Relaxed surfaces of Zn8Se7S (F-43m)

Miller indices refer to the conventional cell with roughly a = 11.4 Å. A slab's termination, or an adsorbate's site, needn't be the most stable one. Unless it was free, the lattice is the bulk crystal's, which may come from another functional.

A (110) slab (3 S, 21 Se and 24 Zn atoms), relaxed in r2SCAN+rVV10 with the first 16 atoms held:
48
Lattice="7.9292 0 0 0 11.2136 0 0 0 23.9071" pbc="T T F"
Zn 3.965 9.851 10.935
Se 1.978 2.803 10.985
Se 5.952 2.803 10.985
Zn 0 4.244 11.046
Zn 3.965 4.202 10.994
Se 1.987 8.41 10.995
Se 5.942 8.41 10.995
Zn 0 9.809 10.986
Se 0 0 12.973
Zn 1.986 1.405 12.973
Zn 5.943 1.405 12.973
S 0 5.607 12.973
Se 3.965 5.613 12.973
Zn 1.927 6.969 12.973
Zn 6.003 6.969 12.973
Se 3.965 11.207 12.973
Se 1.992 2.657 6.852
Se 5.938 2.657 6.852
Se 2.014 8.373 6.857
Se 5.915 8.373 6.857
Zn 0 3.772 7.519
Zn 3.965 3.811 7.481
Zn 0 9.448 7.483
Zn 3.965 9.535 7.565
Zn 2.04 1.409 8.935
Zn 5.889 1.409 8.935
Zn 1.982 7.074 8.909
Zn 5.947 7.074 8.909
Se 0 0.043 9.032
Se 0 5.633 9.025
Se 3.965 5.637 9.01
S 3.965 0.043 9.064
Se 1.975 2.849 14.937
Se 5.955 2.849 14.937
Se 1.975 8.425 14.943
Se 5.955 8.425 14.943
Zn 0 4.308 14.967
Zn 3.965 4.265 15.048
Zn 3.965 9.85 15.038
Zn 0 9.869 15.052
Zn 2.012 1 16.456
Zn 5.917 1 16.456
Zn 1.986 6.623 16.502
Zn 5.943 6.623 16.502
S 3.965 11.164 16.936
Se 0 5.48 17.098
Se 3.965 5.494 17.149
Se 0 11.127 17.128

A (110) slab (3 S, 21 Se and 24 Zn atoms), relaxed in r2SCAN+rVV10:
48
Lattice="7.9292 0 0 0 11.2136 0 0 0 25.8433" pbc="T T F"
Se 1.94 2.804 6.808
Se 5.989 2.804 6.808
Zn 3.965 3.761 7.445
Zn 0 3.88 7.56
Se 0 11.13 8.711
Zn 1.973 1.295 8.785
Zn 5.956 1.295 8.785
Se 3.965 11.152 8.761
Se 3.965 5.71 8.903
S 0 5.668 9.046
Zn 1.929 6.804 9.49
Zn 6.001 6.804 9.49
Zn 0 10.085 10.819
Se 1.991 2.814 10.864
Se 5.939 2.814 10.864
Zn 3.965 10.135 10.888
Zn 0 4.176 11.006
Zn 3.965 4.204 10.972
Se 1.986 8.598 10.982
Se 5.943 8.598 10.982
Se 0 0.117 12.922
S 3.965 0.111 12.922
Zn 2.044 1.478 12.922
Zn 5.885 1.478 12.922
Se 0 5.694 12.922
Se 3.965 5.69 12.922
Zn 1.984 7.14 12.922
Zn 5.945 7.14 12.922
Zn 0 4.176 14.837
Zn 3.965 4.204 14.872
Se 1.986 8.598 14.861
Se 5.943 8.598 14.861
Se 1.991 2.814 14.979
Se 5.939 2.814 14.979
Zn 0 10.085 15.024
Zn 3.965 10.135 14.955
Zn 1.929 6.804 16.353
Zn 6.001 6.804 16.353
S 0 5.668 16.797
Se 3.965 5.71 16.94
Zn 1.973 1.295 17.059
Zn 5.956 1.295 17.059
Se 0 11.13 17.133
Se 3.965 11.152 17.082
Zn 0 3.88 18.283
Zn 3.965 3.761 18.399
Se 1.94 2.804 19.035
Se 5.989 2.804 19.035

A (100) slab (2 S, 14 Se and 16 Zn atoms), relaxed in r2SCAN+rVV10 with the first 12 atoms held:
32
Lattice="7.9292 0 0 0 7.9292 0 0 0 25.1958" pbc="T T F"
Se 1.987 1.978 11.178
Se 5.942 1.978 11.178
Se 1.987 5.952 11.178
Se 5.942 5.952 11.178
Zn 1.927 0 12.619
Zn 6.003 0 12.619
Zn 1.978 3.965 12.577
Zn 5.951 3.965 12.577
S 0 0 13.981
Se 3.965 0 13.975
Se 0 3.965 13.988
Se 3.965 3.965 13.981
Zn 1.971 0 8.115
Se 0.233 3.965 8.248
Zn 5.922 3.965 8.2
Se 4.206 0 8.259
Se 7.667 0 8.266
S 3.8 3.965 8.428
Zn 0.002 1.987 9.737
Zn 3.96 1.995 9.733
Zn 0.002 5.942 9.737
Zn 3.96 5.934 9.733
Zn 0.001 1.913 15.358
Zn 3.963 1.978 15.417
Zn 0.001 6.016 15.358
Zn 3.963 5.951 15.417
Se 1.966 1.724 16.864
Se 5.967 2.228 16.857
Se 5.967 5.701 16.857
Se 1.966 6.206 16.864
Zn 5.937 0 17.048
Zn 1.927 3.965 16.969

A (110) slab (5 S, 35 Se and 40 Zn atoms), relaxed in r2SCAN+rVV10 with the first 32 atoms held:
80
Lattice="7.9292 0 0 0 11.2136 0 0 0 31.8364" pbc="T T F"
Se 0 0 12.973
Zn 1.986 1.405 12.973
Zn 5.943 1.405 12.973
S 0 5.607 12.973
Se 3.965 5.613 12.973
Zn 1.927 6.969 12.973
Zn 6.003 6.969 12.973
Se 3.965 11.207 12.973
Zn 0 4.244 14.899
Se 1.978 2.803 14.96
Se 5.952 2.803 14.96
Zn 3.965 4.202 14.951
Se 1.987 8.41 14.95
Se 5.942 8.41 14.95
Zn 0 9.809 14.959
Zn 3.965 9.851 15.01
Se 0 0.007 16.937
S 3.965 0 16.937
Zn 2.038 1.362 16.937
Zn 5.891 1.362 16.937
Se 0 5.6 16.937
Se 3.965 5.607 16.937
Zn 1.978 7.011 16.937
Zn 5.951 7.011 16.937
Se 1.978 2.803 18.915
Se 5.952 2.803 18.915
Zn 3.965 4.202 18.923
Se 1.987 8.41 18.924
Se 5.942 8.41 18.924
Zn 0 9.809 18.915
Zn 3.965 9.851 18.864
Zn 0 4.244 18.975
Se 1.993 2.611 6.846
Se 5.936 2.611 6.846
Se 2.016 8.372 6.837
Se 5.914 8.372 6.837
Zn 0 3.723 7.514
Zn 3.965 3.767 7.473
Zn 0 9.433 7.485
Zn 3.965 9.525 7.573
Zn 2.044 1.371 8.934
Zn 5.885 1.371 8.934
Zn 1.981 7.037 8.861
Zn 5.948 7.037 8.861
Se 0 0.014 9.048
Se 0 5.6 9.005
Se 3.965 5.607 8.986
S 3.965 0.007 9.101
Se 1.975 2.796 10.967
Se 5.954 2.796 10.967
Zn 3.965 4.205 11.002
Se 1.982 8.365 10.956
Se 5.947 8.365 10.956
Zn 0 9.785 11.013
Zn 3.965 9.806 10.991
Zn 0 4.253 11.063
Zn 1.984 1.398 20.886
Zn 5.945 1.398 20.886
S 0 5.595 20.906
Se 3.965 5.588 20.939
Zn 1.927 6.956 20.879
Zn 6.002 6.956 20.879
Se 0 11.187 20.942
Se 3.965 11.191 20.9
Se 1.973 2.827 22.869
Se 5.957 2.827 22.869
Zn 0 4.288 22.902
Se 1.977 8.399 22.869
Se 5.953 8.399 22.869
Zn 3.965 4.234 23.011
Zn 0 9.832 23.015
Zn 3.965 9.826 22.965
Zn 2.008 0.976 24.386
Zn 5.921 0.976 24.386
Zn 1.99 6.603 24.434
Zn 5.94 6.603 24.434
S 3.965 11.144 24.859
Se 0 5.465 25.03
Se 3.965 5.478 25.101
Se 0 11.108 25.078
